Relaxed structures from a DFT study of these cases:
- an O vacancy with 2 N in place of 2 O beside it near the interface of amorphous HfO2 on amorphous In2O3
- an O vacancy near the interface of amorphous HfO2 on amorphous In2O3

They can include metastable forms and reference structures, such as a clean host or a free molecule. Learned potentials proposed many of the starting structures, and made any amorphous part.

A periodic cell (Hf40In52N2O155, charge +3, net moment 1 μB), relaxed in r2SCAN:
249
Lattice="11 0 0 0 11 0 0 0 26.2338" pbc="T T T"
Hf 5.382 5.567 0.117
Hf 7.679 8.11 0.218
O 5.826 9.496 0.22
O 3.674 6.543 0.338
O 9.505 7.146 0.292
O 10.854 4.529 0.411
O 0.988 0.818 0.514
In 9.776 0.177 0.65
O 7.69 0.836 0.73
In 1.645 5.678 0.774
O 2.619 3.691 0.852
O 2.765 9.765 1.068
In 0.691 2.836 1.289
In 5.663 0.372 1.353
In 4.214 8.309 1.365
O 3.73 1.336 1.521
O 6.267 7.226 1.497
O 8.63 9.333 1.639
O 9.844 1.96 1.882
O 5.416 4.679 1.91
In 10.7 8.364 1.89
In 7.885 2.867 1.985
O 1.541 7.383 2.08
In 2.087 0.186 2.44
O 6.052 2.063 2.595
In 4.155 3.11 2.631
O 0.968 4.852 2.815
O 0.146 10.227 3.025
O 8.102 4.724 3.064
O 1.305 2.007 3.21
O 5.537 10.23 3.2
In 6.222 6.044 3.335
In 7.42 9.314 3.296
O 4.24 7.497 3.374
In 10.058 5.358 3.512
O 10.043 7.455 3.697
In 2.312 6.507 3.788
In 10.229 1.503 3.932
O 8.188 2.048 4.063
O 3.459 4.557 4.085
O 7.131 7.615 4.321
O 2.615 10.613 4.48
In 6.266 1.013 4.571
O 4.284 2.047 4.604
In 1.56 3.632 4.568
O 10.397 3.517 4.757
In 4.183 9.097 4.819
O 7.83 10.501 4.926
In 0.724 9.63 5.004
O 2.197 8.109 5.246
In 8.059 3.779 5.258
O 6.26 5.119 5.312
O 1.284 5.616 5.506
In 8.865 7.577 5.521
O 9.151 5.549 5.628
O 10.669 0.514 5.688
In 4.708 3.755 5.785
In 3.161 0.916 6.123
O 5.033 10.722 6.117
O 6.624 2.494 6.199
O 1.791 2.602 6.375
O 10.286 8.909 6.416
O 4.557 7.959 6.618
In 8.943 10.588 6.65
In 10.748 4.883 6.81
In 2.591 6.77 6.929
In 5.945 6.378 7.149
O 7.533 7.918 7.092
O 4.1 5.238 7.19
O 4.168 2.377 7.453
In 0.31 1.647 7.55
O 9.803 3.179 7.637
O 1.848 10.959 7.624
In 5.646 9.428 7.837
In 6.005 1.497 7.933
O 1.475 5.051 8.093
O 7.363 10.834 8.064
O 10.078 0.148 8.387
O 1.538 7.746 8.419
In 2.927 3.68 8.514
O 9.8 6.02 8.451
In 0.401 9.444 8.532
O 7.177 5.197 8.587
O 4.682 0.004 9.019
In 8.169 7.278 9.016
O 5.932 7.75 9.064
O 1.508 2.207 9.375
In 9.017 4.033 9.405
In 0.597 6.223 9.547
In 2.683 0.41 9.632
O 9.616 8.821 9.598
O 6.483 2.337 9.753
In 8.606 10.893 9.973
O 4.017 4.33 10.105
In 6.048 4.397 10.177
O 1.377 9.996 10.423
O 9.414 1.905 10.632
O 10.696 4.597 10.566
O 6.662 10.039 10.869
In 5.525 0.834 10.959
O 7.94 7.369 11.135
In 5.685 8.023 11.129
In 0.413 2.728 11.165
O 3.598 7.426 11.226
O 7.918 4.307 11.277
O 3.548 1.146 11.437
O 0.617 7.083 11.422
O 5.778 5.904 11.678
In 9.778 8.245 11.694
In 2.048 8.618 11.835
In 3.712 5.419 11.932
O 9.067 10.25 11.975
O 1.953 4.22 12.067
In 8.331 2.591 12.41
O 6.783 1.192 12.547
In 7.684 5.933 12.675
In 0.22 5.39 12.778
O 0.963 1.471 12.851
O 10.278 3.556 13.03
In 2.995 2.424 13.067
O 4.613 3.697 13.077
O 5.862 8.642 13.183
O 0.227 9.013 13.225
In 7.226 10.235 13.161
O 9.563 6.769 13.31
In 10.461 10.947 13.303
O 3.169 9.096 13.535
O 9.199 1.456 14.043
O 3.983 6.113 14.137
O 7.275 3.502 14.203
O 6.73 6.074 14.518
O 1.595 3.778 14.647
O 0.836 6.386 14.615
O 3.576 1.139 14.729
Hf 0.1 2.554 14.691
Hf 5.477 4.348 14.74
Hf 4.568 8.097 14.68
O 8.758 9.25 14.652
In 2.262 10.484 14.725
Hf 10.464 7.946 14.997
O 6.803 0.268 15.181
O 0.444 0.444 15.18
Hf 2.472 5.535 15.484
Hf 7.893 2.142 15.597
O 9.686 3.52 15.719
O 1.179 8.845 15.662
O 3.731 3.922 15.871
O 6.205 8.438 15.858
O 3.813 9.763 16.09
Hf 4.915 0.591 16.241
O 9.252 6.486 16.193
O 5.898 2.538 16.283
O 3.377 7.191 16.34
Hf 7.173 6.806 16.401
Hf 8.011 9.98 16.448
O 9.027 0.76 16.622
O 5.762 5.35 16.669
O 0.903 2.186 16.877
O 10.07 9.388 16.901
Hf 10.938 0.423 17.26
Hf 9.373 4.707 17.254
Hf 2.277 8.543 17.284
Hf 2.663 3.052 17.382
O 8.052 3.164 17.497
O 1.948 5.058 17.461
O 6.19 10.624 17.56
O 3.611 1.096 17.776
O 7.875 8.293 17.754
Hf 6.27 3.956 17.963
O 0.685 7.429 18.085
O 1.539 10.406 18.057
O 7.677 5.573 18.212
O 4.403 3.447 18.476
O 10.633 4.456 18.728
Hf 9.934 8.53 18.799
O 8.521 10.308 18.782
O 10.493 1.292 19.116
Hf 6.631 9.502 19.119
O 3.146 8.694 19.202
Hf 1.151 5.783 19.287
O 2.062 3.225 19.437
O 5.847 7.662 19.367
Hf 3.066 10.835 19.443
O 9.106 7.064 19.851
O 6.18 4.35 20.046
Hf 0.146 2.931 20.135
O 4.956 10.305 20.059
Hf 7.181 6.273 20.199
O 10.464 9.742 20.293
Hf 9.015 0.469 20.396
Hf 4.088 3.347 20.403
O 7.2 1.62 20.521
N 3.03 5.733 20.453
O 0.559 7.338 20.632
O 3.699 1.412 20.722
Hf 4.117 7.567 20.682
O 7.267 10.103 21.023
O 0.293 4.83 21.089
O 1.923 10.615 21.154
O 9.494 2.417 21.254
O 8.472 5.023 21.273
N 3.176 4.871 21.5
Hf 5.707 0.58 21.569
O 5.566 6.567 21.589
Hf 7.462 3.353 21.736
Hf 9.894 6.465 21.826
Hf 0.869 8.97 21.767
O 1.005 2.345 21.915
O 7.869 7.518 21.934
O 5.379 2.715 22.042
O 2.857 7.982 22.164
O 9.345 0.049 22.346
O 10.037 8.456 22.658
O 4.239 10.822 22.729
Hf 2.49 0.989 22.755
Hf 1.289 4.369 22.928
Hf 8.081 9.465 22.864
O 6.523 4.672 23.122
O 0.546 6.334 23.179
Hf 10.211 1.7 23.266
O 6.779 0.216 23.425
O 8.212 2.649 23.446
Hf 4.494 4.394 23.431
Hf 6.706 6.673 23.427
O 3.005 2.855 23.471
O 6.202 8.717 23.63
O 0.825 0.5 23.774
O 10.749 3.594 23.949
O 9.073 6.231 23.853
O 1.177 8.915 23.876
O 4.751 6.346 24.126
O 2.626 5.181 24.187
Hf 2.683 7.256 24.166
Hf 5.067 10.222 24.525
Hf 10.461 7.805 24.71
O 3.127 0.511 24.8
O 8.563 8.938 24.792
O 9.368 1.03 25
O 3.52 8.937 24.961
Hf 7.442 1.72 25.085
O 4.951 3.849 25.333
In 9.346 4.69 25.262
O 5.494 1.096 25.503
O 7.005 6.418 25.46
Hf 1.747 10.181 25.507
O 1.196 7.122 25.577
In 3.576 2.283 25.791
O 7.849 3.488 26.118
O 10.887 9.451 26.202

A periodic cell (Hf40In52N2O155, charge +4), relaxed in r2SCAN:
249
Lattice="11 0 0 0 11 0 0 0 26.2338" pbc="T T T"
Hf 5.331 5.513 0.108
O 3.618 6.565 0.224
O 5.712 9.349 0.229
O 9.479 7.187 0.254
Hf 7.547 7.981 0.297
O 0.809 0.764 0.518
O 10.709 4.524 0.54
O 7.612 0.59 0.609
In 9.691 0.096 0.695
O 2.538 3.658 0.874
In 1.613 5.605 0.877
O 2.686 9.855 0.941
In 0.573 2.763 1.213
In 5.609 0.265 1.342
In 3.969 8.274 1.401
O 6.151 7.123 1.486
O 3.704 1.311 1.567
O 8.579 9.235 1.64
O 9.693 1.903 1.91
O 5.365 4.598 1.893
In 10.696 8.334 1.866
In 7.82 2.966 2.042
O 1.632 7.462 2.041
In 2 0.176 2.417
O 6.074 1.965 2.548
In 4.157 3.054 2.696
O 8.098 4.913 2.761
O 0.979 4.976 2.882
O 0.111 10.174 2.984
O 1.216 2.021 3.15
O 5.503 10.21 3.224
In 6.262 5.97 3.339
In 7.389 9.325 3.319
O 4.186 7.502 3.388
In 9.983 5.318 3.492
O 10.107 7.425 3.702
In 2.255 6.551 3.835
In 10.136 1.565 3.954
O 3.471 4.525 4.114
O 8.125 2.273 4.165
O 7.141 7.593 4.298
In 1.557 3.636 4.54
O 2.574 10.637 4.451
In 6.279 1.051 4.588
O 4.322 2.032 4.633
O 10.426 3.552 4.737
In 4.155 9.109 4.826
O 7.878 10.603 4.855
In 0.689 9.647 4.991
O 6.318 5.057 5.342
O 2.175 8.148 5.287
In 8.877 7.562 5.499
O 9.16 5.54 5.622
O 1.357 5.618 5.564
O 10.612 0.525 5.665
In 8.147 3.698 5.707
In 4.707 3.75 5.827
In 3.137 0.903 6.125
O 5.006 10.698 6.129
O 6.586 2.434 6.321
O 1.752 2.571 6.331
O 10.261 8.916 6.405
O 4.56 7.934 6.617
In 8.904 10.567 6.659
In 10.796 4.951 6.82
In 2.627 6.782 6.969
In 5.967 6.364 7.148
O 7.546 7.904 7.076
O 4.124 5.229 7.233
In 0.279 1.649 7.518
O 4.111 2.351 7.479
O 9.67 3.223 7.498
O 1.817 10.952 7.62
In 5.62 9.398 7.853
In 5.931 1.439 8.01
O 1.48 5.034 8.133
O 7.337 10.792 8.075
O 10.055 0.162 8.374
O 9.818 6.037 8.444
O 1.529 7.738 8.437
In 0.395 9.444 8.538
In 2.928 3.674 8.569
O 7.197 5.146 8.572
In 8.188 7.289 9.018
O 5.96 7.72 9.069
O 4.652 10.952 9.054
O 1.463 2.204 9.356
In 9.007 4.026 9.4
In 2.654 0.412 9.635
In 0.603 6.217 9.583
O 9.621 8.829 9.613
O 6.448 2.306 9.802
In 8.6 10.887 9.985
O 4.03 4.322 10.14
In 6.058 4.386 10.195
O 1.371 9.983 10.435
O 10.678 4.577 10.531
O 9.396 1.917 10.609
O 6.667 10.028 10.889
In 5.508 0.809 11.02
O 7.967 7.348 11.143
In 5.707 8.003 11.143
In 0.402 2.742 11.174
O 3.618 7.414 11.228
O 7.919 4.298 11.288
O 3.527 1.157 11.43
O 0.629 7.07 11.46
O 5.794 5.893 11.703
In 9.796 8.234 11.726
In 2.071 8.609 11.841
O 1.948 4.237 12.043
In 3.727 5.413 11.968
O 9.093 10.244 11.985
In 8.333 2.585 12.418
O 6.797 1.17 12.583
In 7.708 5.918 12.701
O 0.96 1.486 12.848
In 0.26 5.395 12.859
O 10.283 3.572 13.036
In 2.986 2.424 13.075
O 4.614 3.68 13.11
O 5.891 8.621 13.2
In 7.254 10.212 13.176
O 9.586 6.768 13.344
O 0.266 9.016 13.271
In 10.481 10.947 13.319
O 3.197 9.049 13.55
O 9.228 1.47 14.048
O 7.298 3.508 14.215
O 3.98 6.077 14.182
O 6.722 6.069 14.537
O 1.609 3.809 14.612
O 3.605 1.095 14.691
Hf 0.127 2.566 14.696
O 0.854 6.383 14.71
Hf 4.601 8.061 14.695
O 8.791 9.263 14.66
In 2.286 10.441 14.734
Hf 5.486 4.321 14.774
Hf 10.519 7.967 15.052
O 6.839 0.263 15.21
O 0.485 0.448 15.182
Hf 7.931 2.15 15.611
Hf 2.495 5.512 15.572
O 9.721 3.53 15.745
O 1.24 8.839 15.736
O 3.723 3.878 15.93
O 6.241 8.433 15.874
O 3.855 9.741 16.099
Hf 4.938 0.592 16.206
O 9.27 6.479 16.229
O 5.926 2.54 16.276
Hf 7.195 6.788 16.413
O 3.427 7.167 16.387
Hf 8.046 9.977 16.445
O 9.075 0.752 16.607
O 5.78 5.33 16.698
O 0.951 2.199 16.873
O 10.094 9.356 16.898
Hf 10.992 0.434 17.253
Hf 9.405 4.71 17.288
Hf 2.403 8.562 17.349
Hf 2.714 3.01 17.484
O 8.083 3.158 17.522
O 2.006 5.044 17.59
O 6.163 10.644 17.607
O 3.646 1.062 17.738
O 7.873 8.297 17.782
Hf 6.285 3.928 17.992
O 1.558 10.412 18.102
O 7.696 5.569 18.228
O 0.745 7.494 18.169
O 4.465 3.355 18.551
O 8.578 10.33 18.735
O 10.692 4.517 18.772
Hf 9.987 8.577 18.838
O 10.493 1.335 19.085
Hf 6.698 9.511 19.098
O 3.281 8.752 19.243
Hf 1.174 5.899 19.35
Hf 3.151 10.814 19.419
O 2.093 2.925 19.536
O 5.94 7.712 19.548
O 9.175 7.069 19.835
Hf 0.158 2.948 20.127
O 6.266 4.33 20.077
Hf 7.231 6.24 20.204
N 3.099 5.301 20.336
O 5.005 10.138 20.331
Hf 9.027 0.507 20.354
O 10.461 9.788 20.366
O 7.194 1.61 20.543
Hf 4.106 3.368 20.504
O 3.913 1.338 20.707
O 0.577 7.421 20.771
O 7.379 10.12 20.963
O 0.44 4.844 21.111
O 2.034 10.643 21.11
O 9.472 2.442 21.229
Hf 4.592 8.155 21.193
O 8.575 5.037 21.282
N 3.635 5.344 21.44
Hf 5.741 0.618 21.651
Hf 7.53 3.364 21.744
O 5.636 6.471 21.659
Hf 9.912 6.531 21.839
O 7.925 7.516 21.919
Hf 0.911 9.118 21.911
O 0.832 2.328 22.004
O 5.509 2.742 22.144
O 2.878 8.031 22.218
O 9.297 0.08 22.316
Hf 2.491 1.102 22.608
O 3.034 3.166 22.601
Hf 8.116 9.476 22.739
O 10.023 8.52 22.831
O 5.735 8.786 22.83
O 4.259 0.102 22.994
Hf 1.198 4.354 23.002
O 6.675 4.735 23.175
O 0.466 6.269 23.244
Hf 10.181 1.652 23.254
Hf 4.598 4.517 23.283
O 0.78 0.118 23.37
O 6.855 0.113 23.46
O 8.232 2.569 23.455
Hf 6.824 6.712 23.509
O 9.056 6.22 23.884
O 1.217 8.741 23.973
O 10.751 3.533 24.087
O 2.694 5.166 24.081
O 4.862 6.447 24.211
Hf 2.747 7.246 24.263
Hf 5.241 10.025 24.476
O 7.646 8.618 24.58
O 2.549 1.111 24.694
Hf 10.545 7.643 24.755
O 3.482 9.139 24.864
O 9.378 0.923 24.989
Hf 7.42 1.602 25.083
O 4.887 3.835 25.208
In 9.214 4.656 25.323
Hf 1.655 10.321 25.364
O 5.389 0.953 25.472
O 7.078 6.174 25.562
O 1.199 6.928 25.598
In 3.665 2.288 25.899
O 7.795 3.336 26.131
O 10.826 9.421 26.062

A periodic cell (Hf40In52N2O155, charge -1, net moment 1 μB), relaxed in r2SCAN:
249
Lattice="11 0 0 0 11 0 0 0 26.2338" pbc="T T T"
O 10.927 9.546 0.004
Hf 5.381 5.591 0.141
O 5.855 9.582 0.235
O 9.539 7.264 0.319
Hf 7.724 8.248 0.257
O 10.926 4.607 0.415
O 1.058 0.897 0.534
O 3.755 6.639 0.489
In 9.813 0.266 0.62
O 7.723 0.918 0.717
In 1.698 5.774 0.786
O 2.683 3.774 0.928
O 2.817 9.787 1.108
In 0.75 2.927 1.349
In 5.712 0.449 1.368
O 3.768 1.392 1.548
In 4.346 8.409 1.481
O 8.681 9.456 1.693
O 6.465 7.509 1.769
O 9.894 2.024 1.865
In 10.688 8.44 1.947
In 7.941 2.941 1.998
O 5.485 4.784 1.961
O 1.487 7.412 2.164
In 2.143 0.23 2.46
O 6.097 2.145 2.595
In 4.197 3.178 2.654
O 1.014 4.871 2.849
O 8.218 4.832 2.9
O 0.192 10.294 3.076
O 1.357 2.033 3.241
O 5.569 10.256 3.184
In 7.389 9.183 3.308
In 6.453 6 3.388
O 4.223 7.556 3.435
In 10.106 5.383 3.559
O 9.982 7.5 3.733
In 2.341 6.537 3.84
In 10.269 1.469 3.892
O 8.235 2.08 4.064
O 3.495 4.562 4.148
In 6.332 1.003 4.536
O 7.102 7.597 4.533
O 2.665 10.612 4.486
O 4.346 2.031 4.611
In 1.578 3.655 4.622
O 10.432 3.488 4.715
In 4.21 9.092 4.893
O 7.869 10.476 4.891
In 0.778 9.662 5.056
O 2.217 8.121 5.339
O 6.401 5.008 5.35
In 8.27 3.613 5.53
O 1.292 5.628 5.549
O 9.2 5.523 5.627
In 8.926 7.561 5.627
O 10.674 0.521 5.684
In 4.785 3.728 5.8
In 3.199 0.903 6.123
O 6.684 2.39 6.226
O 5.076 10.698 6.167
O 1.818 2.574 6.398
O 10.339 8.927 6.465
In 8.951 10.58 6.644
O 4.601 7.915 6.661
In 10.757 4.955 6.93
In 2.638 6.752 7.008
In 6.024 6.339 7.097
O 4.179 5.201 7.226
O 7.566 7.901 7.182
O 9.647 3.135 7.418
In 0.321 1.599 7.517
O 4.204 2.341 7.457
O 1.865 10.897 7.588
In 5.995 1.365 7.887
In 5.71 9.327 7.896
O 1.549 5.001 8.1
O 7.387 10.754 8.086
O 10.04 6.406 8.281
O 10.101 0.119 8.389
In 2.96 3.608 8.537
In 0.371 9.307 8.546
O 7.292 5.128 8.559
O 1.661 7.696 8.568
O 4.697 10.947 9.029
In 8.244 7.158 9.064
O 5.949 7.633 9.12
In 8.745 3.509 9.344
O 1.503 2.145 9.35
In 2.662 0.328 9.604
O 6.63 2.354 9.625
In 0.665 6.057 9.641
O 9.56 8.854 9.672
In 8.607 10.792 10.002
O 10.467 4.362 10.107
In 6.054 4.457 10.135
O 4.065 4.168 10.159
O 1.347 9.957 10.435
O 9.343 1.774 10.631
In 5.569 0.829 10.894
O 6.67 10.011 10.869
In 0.382 2.779 11.102
O 7.926 7.281 11.171
O 3.591 7.396 11.248
In 5.69 7.99 11.171
O 7.847 4.228 11.289
O 3.582 1.117 11.363
O 0.479 7.099 11.401
O 1.733 4.608 11.552
O 5.749 5.866 11.704
In 9.709 8.24 11.744
In 2.013 8.561 11.837
In 3.684 5.365 11.94
O 9.018 10.228 12.12
In 8.319 2.553 12.427
O 6.729 1.196 12.544
In 7.66 5.819 12.714
O 0.945 1.478 12.782
In 0.208 5.411 12.792
O 10.26 3.584 12.89
In 3.033 2.205 13.089
O 4.498 3.642 13.122
O 5.861 8.659 13.209
In 7.181 10.265 13.243
O 9.517 6.736 13.337
O 0.224 8.966 13.254
In 10.5 10.905 13.392
O 3.101 8.984 13.576
O 9.283 1.501 14.038
O 7.265 3.52 14.149
O 4.028 6.033 14.12
O 1.673 3.765 14.225
O 0.843 6.338 14.547
O 3.66 0.937 14.615
Hf 0.149 2.566 14.648
O 6.734 6.041 14.558
Hf 4.553 8.049 14.726
Hf 5.435 4.312 14.782
O 8.884 9.233 14.886
In 2.259 10.315 14.887
Hf 10.45 7.831 14.978
O 6.955 0.305 15.2
O 0.536 0.438 15.216
Hf 2.453 5.431 15.418
Hf 7.955 2.218 15.593
O 9.719 3.63 15.618
O 1.098 8.697 15.802
O 3.651 3.87 15.935
O 6.164 8.391 15.896
O 3.906 9.704 16.072
Hf 4.935 0.572 16.199
O 5.932 2.583 16.218
O 9.263 6.507 16.164
O 3.326 7.135 16.24
Hf 7.194 6.84 16.427
O 9.174 0.923 16.634
O 0.883 2.394 16.639
Hf 8.157 10.126 16.616
O 5.74 5.365 16.692
Hf 9.436 4.748 17.242
O 1.663 5.103 17.245
O 10.202 9.755 17.26
O 8.066 3.255 17.439
Hf 2.141 8.211 17.434
Hf 0.076 0.642 17.467
O 6.227 10.646 17.518
O 3.628 1.143 17.594
Hf 2.563 3.148 17.611
O 7.941 8.351 17.778
Hf 6.279 3.999 17.983
O 0.394 7.361 18.07
O 7.712 5.633 18.215
O 1.81 10.046 18.227
O 4.476 3.34 18.514
O 10.556 4.476 18.8
Hf 9.953 8.642 18.941
O 8.353 10.382 18.912
O 10.083 1.53 19.039
O 1.478 1.596 18.953
O 2.844 7.074 19.189
Hf 6.477 9.572 19.177
Hf 2.934 0.263 19.399
Hf 1.174 5.799 19.355
N 2.163 3.946 19.534
O 5.734 7.718 19.466
O 4.833 10.58 19.899
O 6.13 4.529 20.036
O 9.073 7.165 19.953
Hf 0.254 2.95 20.084
Hf 7.191 6.404 20.199
Hf 8.901 0.627 20.426
Hf 4.04 3.622 20.438
O 10.473 9.955 20.354
O 7.16 1.793 20.568
O 0.497 7.503 20.667
O 3.65 1.671 20.844
Hf 3.958 7.013 20.916
O 7.083 10.217 21.095
O 0.262 4.961 21.165
O 1.991 10.682 21.199
O 9.552 2.536 21.3
O 8.413 5.169 21.372
Hf 5.615 0.737 21.543
N 3.385 5.179 21.697
O 5.731 6.619 21.696
Hf 7.451 3.486 21.828
Hf 0.867 9.114 21.813
O 1.067 2.473 21.941
Hf 9.901 6.581 21.875
O 7.906 7.678 22.032
O 5.394 2.867 22.134
O 2.844 8.036 22.156
O 9.272 0.184 22.375
O 10.055 8.59 22.727
O 4.255 10.914 22.74
Hf 2.495 1.088 22.779
Hf 1.356 4.501 22.938
Hf 8.056 9.593 22.91
Hf 10.241 1.822 23.239
O 0.578 6.465 23.249
O 6.556 4.746 23.295
O 6.765 0.344 23.477
O 8.256 2.767 23.483
Hf 4.49 4.486 23.461
Hf 6.763 6.762 23.498
O 3.006 2.93 23.6
O 0.815 0.572 23.736
O 6.235 8.805 23.734
O 9.079 6.335 23.928
O 1.221 9.012 23.903
O 10.799 3.706 23.95
O 4.755 6.436 24.184
Hf 2.69 7.323 24.173
O 2.589 5.258 24.361
Hf 5.082 10.317 24.542
O 3.132 0.559 24.823
Hf 10.492 7.919 24.75
O 8.609 9.09 24.84
O 9.397 1.153 25.002
O 3.555 8.997 24.962
Hf 7.454 1.8 25.085
In 9.403 4.735 25.275
O 4.941 3.917 25.413
O 5.496 1.185 25.543
O 6.967 6.565 25.591
O 1.255 7.285 25.645
Hf 1.81 10.205 25.561
In 3.56 2.347 25.813
O 7.872 3.576 26.125

A periodic cell (Hf40In52N2O155), relaxed in r2SCAN:
249
Lattice="11 0 0 0 11 0 0 0 26.2338" pbc="T T T"
Hf 7.622 8.198 0.026
O 0.052 9.61 0.093
Hf 5.437 5.375 0.194
O 9.531 7.203 0.197
O 1.558 1.01 0.286
O 5.831 9.503 0.282
In 9.561 0.069 0.44
O 10.927 4.597 0.532
O 3.851 6.457 0.627
O 7.599 0.933 0.691
In 1.776 5.721 0.701
O 2.743 3.708 0.993
O 2.929 9.751 1.06
In 0.79 2.843 1.283
In 5.692 0.364 1.423
In 4.369 8.283 1.468
O 8.656 9.386 1.545
O 3.837 1.314 1.657
O 9.978 1.783 1.706
O 6.599 7.458 1.742
In 10.706 8.398 1.901
In 8.005 2.807 2.004
O 5.587 4.679 2.038
O 1.504 7.368 2.129
In 2.212 0.153 2.447
O 6.14 2.074 2.657
In 4.228 3.123 2.686
O 1.099 4.872 2.9
O 8.276 4.668 3.016
O 0.273 10.226 3.089
O 1.39 1.969 3.187
In 7.451 9.045 3.221
O 5.632 10.162 3.227
In 6.547 5.931 3.393
O 4.261 7.501 3.432
In 10.176 5.351 3.532
O 9.879 7.464 3.633
In 10.353 1.332 3.795
In 2.374 6.482 3.817
O 8.334 1.909 4.002
O 3.531 4.509 4.183
In 6.4 0.904 4.529
O 2.736 10.568 4.489
O 4.392 1.984 4.641
O 10.451 3.391 4.599
In 1.584 3.612 4.617
O 7.092 7.54 4.551
In 4.284 9.045 4.875
O 7.935 10.325 4.857
In 0.858 9.637 5.085
O 2.265 8.068 5.325
In 8.371 3.551 5.404
O 6.469 4.959 5.373
O 9.297 5.492 5.615
O 1.313 5.586 5.585
In 8.943 7.527 5.606
O 10.731 0.486 5.663
In 4.837 3.701 5.788
In 3.252 0.882 6.119
O 6.793 2.325 6.167
O 5.143 10.674 6.17
O 1.861 2.558 6.4
O 10.379 8.879 6.438
In 9.003 10.549 6.601
O 4.644 7.897 6.657
In 10.788 4.984 7.015
In 2.665 6.724 7.015
In 6.071 6.318 7.078
O 4.227 5.183 7.227
O 7.609 7.865 7.19
O 4.261 2.34 7.449
O 9.691 3.127 7.38
In 0.349 1.588 7.496
O 1.907 10.885 7.556
In 6.05 1.349 7.833
In 5.755 9.308 7.886
O 7.438 10.74 8.059
O 1.602 5.022 8.154
O 10.102 6.471 8.328
O 10.141 0.091 8.356
In 2.998 3.598 8.525
O 7.306 5.138 8.579
O 1.709 7.692 8.585
In 0.362 9.246 8.561
O 4.727 10.948 8.988
In 8.272 7.157 9.097
O 5.966 7.629 9.125
O 1.527 2.148 9.344
In 8.715 3.494 9.3
In 2.672 0.317 9.563
O 6.649 2.377 9.569
In 0.723 6.057 9.731
O 9.565 8.855 9.697
O 10.462 4.349 9.977
In 8.65 10.806 9.97
O 4.053 4.158 10.195
In 6.042 4.49 10.153
O 1.352 9.972 10.415
O 9.335 1.81 10.609
In 5.598 0.819 10.825
O 6.684 10.005 10.848
In 0.36 2.866 11.083
O 7.912 7.3 11.198
In 5.675 7.995 11.168
O 3.612 1.08 11.321
O 7.833 4.272 11.288
O 3.561 7.431 11.265
O 1.661 4.729 11.546
O 0.452 7.157 11.463
O 5.721 5.882 11.738
In 9.677 8.277 11.818
In 1.988 8.614 11.864
In 3.644 5.412 11.961
O 9.04 10.307 12.045
In 8.28 2.599 12.41
O 6.711 1.221 12.491
O 0.964 1.609 12.77
In 7.645 5.855 12.761
O 10.221 3.678 12.875
In 3.056 2.182 13.002
In 0.206 5.515 12.955
O 4.389 3.708 13.159
O 5.814 8.682 13.19
In 7.174 10.276 13.184
O 0.204 9.066 13.304
O 9.475 6.798 13.417
In 10.441 10.993 13.388
O 3.107 9.104 13.563
O 9.241 1.593 14.021
O 7.179 3.526 14.169
O 3.94 6.127 14.169
O 1.533 4.004 14.283
O 3.626 1.035 14.634
Hf 0.105 2.689 14.626
O 6.66 6.05 14.599
O 8.753 9.369 14.636
O 0.755 6.497 14.734
Hf 4.507 8.121 14.713
Hf 5.354 4.344 14.828
In 2.223 10.452 14.844
O 6.869 0.374 15.14
Hf 10.428 8.056 15.127
O 0.491 0.589 15.174
Hf 2.392 5.556 15.53
Hf 7.889 2.231 15.6
O 9.641 3.657 15.66
O 1.185 8.863 15.747
O 6.168 8.479 15.834
O 3.561 3.937 15.984
O 3.84 9.777 16.114
Hf 4.903 0.652 16.224
O 5.848 2.632 16.238
O 9.153 6.556 16.265
O 3.343 7.211 16.379
Hf 7.085 6.863 16.468
Hf 8.073 10.095 16.453
O 9.124 0.856 16.584
O 0.853 2.495 16.683
O 5.648 5.383 16.738
O 9.999 9.324 16.884
Hf 9.302 4.776 17.269
Hf 0.058 0.807 17.418
O 1.637 5.153 17.36
Hf 2.269 8.559 17.412
O 7.966 3.264 17.471
O 6.268 10.788 17.503
O 3.646 1.132 17.687
Hf 2.551 3.202 17.712
O 7.771 8.403 17.767
O 1.485 10.438 17.913
Hf 6.186 4.026 18.049
O 0.654 7.529 18.141
O 7.578 5.661 18.294
O 4.414 3.356 18.601
O 10.46 4.535 18.83
Hf 9.924 8.627 18.836
O 8.553 10.392 18.791
O 10.071 1.598 19.05
O 1.512 1.685 19.06
Hf 6.646 9.676 19.084
Hf 0.995 5.757 19.337
O 3.05 8.921 19.338
Hf 2.879 0.135 19.374
O 5.775 7.915 19.471
N 2.123 4.06 19.613
O 8.963 7.255 19.928
O 4.912 10.528 19.959
Hf 0.218 2.967 20.153
O 6.03 4.536 20.158
Hf 7.034 6.474 20.294
O 10.535 9.9 20.27
Hf 8.952 0.578 20.437
O 7.12 1.687 20.553
Hf 3.972 3.59 20.598
O 0.436 7.362 20.641
O 3.635 1.543 20.945
Hf 4.326 8.533 21.021
O 7.264 10.172 21.045
O 0.146 4.903 21.225
O 9.471 2.513 21.318
O 8.339 5.164 21.314
O 1.988 10.64 21.29
Hf 5.655 0.664 21.603
Hf 7.381 3.449 21.748
O 5.448 6.989 21.729
Hf 0.865 9 21.743
Hf 9.83 6.519 21.859
O 0.973 2.494 22.01
N 3.188 4.765 22.027
O 7.794 7.62 22.052
O 2.729 7.939 22.063
O 5.373 2.684 22.241
O 9.306 0.138 22.387
O 4.739 9.942 22.446
O 10.027 8.527 22.652
Hf 2.28 1.091 22.782
Hf 8.134 9.539 22.94
Hf 1.319 4.483 23.026
O 6.402 4.729 23.109
Hf 10.098 1.878 23.315
O 0.571 6.46 23.273
O 6.691 0.252 23.481
O 8.073 2.736 23.454
Hf 6.618 6.661 23.485
Hf 4.38 4.311 23.594
O 0.691 0.648 23.839
O 1.206 9.031 23.835
O 2.891 2.764 23.884
O 9.047 6.348 23.902
O 10.657 3.715 24.039
Hf 2.668 7.208 24.063
O 6.576 8.636 24.209
O 4.687 6.288 24.255
O 3.267 0.222 24.374
O 2.46 5.191 24.601
Hf 5.11 10.139 24.557
Hf 10.535 7.905 24.711
O 8.876 9.279 24.889
O 9.191 1.213 25.002
O 3.603 8.785 24.951
Hf 7.247 1.908 25.112
In 9.382 4.869 25.414
O 5.052 3.66 25.497
Hf 1.891 10.11 25.517
O 5.366 1.007 25.553
O 6.982 6.364 25.584
O 1.31 7.357 25.634
In 3.425 2.105 25.876
O 7.854 3.606 26.187
